Relaxed surfaces of BaRuO3 (P63/mmc)

Miller indices refer to the conventional cell with roughly a = 5.8 Å, c = 9.6 Å. A slab's termination, or an adsorbate's site, needn't be the most stable one. Unless it was free, the lattice is the bulk crystal's, which may come from another functional.

A (10-10) slab with H added as an adsorbate (Ba16HO48Ru16, net moment 1.1 μB), relaxed in RPBE with the first 44 atoms held:
81
Lattice="5.85 9.6678 0 -5.85 9.6678 0 0 0 25.9325" pbc="T T F"
Ba 0 5.126 6.973
O -2.925 14.338 6.958
O 2.925 14.338 6.958
Ba 0 14.794 6.973
O -4.272 7.163 7.632
O -1.578 7.163 7.632
O 1.578 7.163 7.632
O 4.272 7.163 7.632
O 0 2.571 8.409
Ru -2.925 5.931 8.408
Ru 2.925 5.931 8.408
Ru -2.925 8.462 8.426
Ru 2.925 8.462 8.426
O 0 12.239 8.409
Ba -2.925 12.14 8.471
Ba 2.925 12.14 8.471
O -4.332 9.734 8.951
O -1.518 9.734 8.951
O 1.518 9.734 8.951
O 4.332 9.734 8.951
O -1.445 4.886 9.374
O 1.445 4.886 9.374
O -1.445 14.553 9.374
O 1.445 14.553 9.374
Ru 0 1.073 9.83
Ru 0 10.741 9.83
O -2.925 7.347 10.004
O 2.925 7.347 10.004
Ru 0 3.669 10.109
Ba 0 7.272 10.059
Ru 0 13.337 10.109
Ba 0 16.94 10.059
O -1.346 2.302 10.74
O 1.346 2.302 10.74
O -1.346 11.97 10.74
O 1.346 11.97 10.74
O 0 9.51 11.509
O 0 19.178 11.509
Ba -2.925 9.761 11.658
Ba 2.925 9.761 11.658
Ba -2.925 4.928 11.775
Ba 2.925 4.928 11.775
O 0 4.677 11.923
O 0 14.345 11.923
O -1.35 7.135 12.699
O 1.339 7.148 12.685
O -1.339 16.816 12.685
O 1.35 16.803 12.699
Ru -0.011 8.511 13.328
Ru 0.011 18.178 13.328
Ba 0.002 2.446 13.373
Ba -0.002 12.114 13.374
O 2.925 12.22 13.404
O -2.925 12.163 13.452
Ru 0.005 5.907 13.603
Ru -0.005 15.575 13.603
O 1.445 9.733 14.043
O 4.405 9.733 14.043
O -4.383 9.675 14.098
O -1.466 9.676 14.098
O -1.523 4.924 14.493
O 1.513 4.908 14.499
O -1.513 14.576 14.499
O 1.523 14.591 14.493
Ba 2.925 7.313 14.946
Ba -2.925 7.292 14.952
O 0.005 7.407 15.027
Ru -2.925 10.8 14.978
Ru 2.925 10.793 14.987
Ru -2.925 13.315 15.028
Ru 2.925 13.311 15.002
O -0.005 17.075 15.027
O -4.272 11.989 15.807
O -1.579 11.99 15.808
O 1.578 12.017 15.792
O 4.272 12.017 15.792
Ba -0.15 0.279 16.433
Ba 0.152 9.947 16.434
O 2.925 9.498 16.473
O -2.925 9.513 16.731
H -2.922 10.18 17.437

A (10-10) slab with CH3 added as an adsorbate (Ba16CH3O48Ru16, net moment 1.1 μB), relaxed in RPBE with the first 44 atoms held:
84
Lattice="5.85 9.6678 0 -5.85 9.6678 0 0 0 25.9325" pbc="T T F"
Ba 0 5.126 6.973
O -2.925 14.338 6.958
O 2.925 14.338 6.958
Ba 0 14.794 6.973
O -4.272 7.163 7.632
O -1.578 7.163 7.632
O 1.578 7.163 7.632
O 4.272 7.163 7.632
O 0 2.571 8.409
Ru -2.925 5.931 8.408
Ru 2.925 5.931 8.408
Ru -2.925 8.462 8.426
Ru 2.925 8.462 8.426
O 0 12.239 8.409
Ba -2.925 12.14 8.471
Ba 2.925 12.14 8.471
O -4.332 9.734 8.951
O -1.518 9.734 8.951
O 1.518 9.734 8.951
O 4.332 9.734 8.951
O -1.445 4.886 9.374
O 1.445 4.886 9.374
O -1.445 14.553 9.374
O 1.445 14.553 9.374
Ru 0 1.073 9.83
Ru 0 10.741 9.83
O -2.925 7.347 10.004
O 2.925 7.347 10.004
Ru 0 3.669 10.109
Ba 0 7.272 10.059
Ru 0 13.337 10.109
Ba 0 16.94 10.059
O -1.346 2.302 10.74
O 1.346 2.302 10.74
O -1.346 11.97 10.74
O 1.346 11.97 10.74
O 0 9.51 11.509
O 0 19.178 11.509
Ba -2.925 9.761 11.658
Ba 2.925 9.761 11.658
Ba -2.925 4.928 11.775
Ba 2.925 4.928 11.775
O 0 4.677 11.923
O 0 14.345 11.923
O -1.336 7.139 12.698
O 1.352 7.136 12.687
O -1.351 16.804 12.687
O 1.337 16.807 12.697
Ru 0.016 8.505 13.323
Ru -0.015 18.174 13.323
Ba 0.071 2.444 13.375
O -2.924 12.041 13.42
Ba -0.071 12.112 13.376
O 2.926 12.19 13.426
Ru 0.01 5.905 13.598
Ru -0.01 15.574 13.598
O -4.42 9.707 14.078
O -1.428 9.706 14.08
O 1.448 9.731 14.052
O 4.403 9.731 14.053
O 1.5 4.862 14.407
O -1.5 14.531 14.407
O -1.521 4.913 14.484
O 1.521 14.58 14.483
Ba -2.925 7.335 14.959
Ba 2.926 7.271 15.005
O 0.023 7.408 15.012
Ru -2.924 10.795 15.015
Ru 2.926 10.774 15.016
Ru 2.925 13.31 14.993
O -0.021 17.076 15.011
Ru -2.925 13.392 15.157
O -4.251 12.012 15.82
O -1.599 12.012 15.821
O 1.579 12.008 15.784
O 4.272 12.009 15.784
Ba 0.013 0.31 16.473
O -2.926 9.518 16.473
O 2.923 9.523 16.463
Ba -0.01 9.976 16.472
C -2.929 14.344 17.056
H 2.007 5.274 17.219
H -2.026 14.957 17.22
H -2.921 13.542 17.806
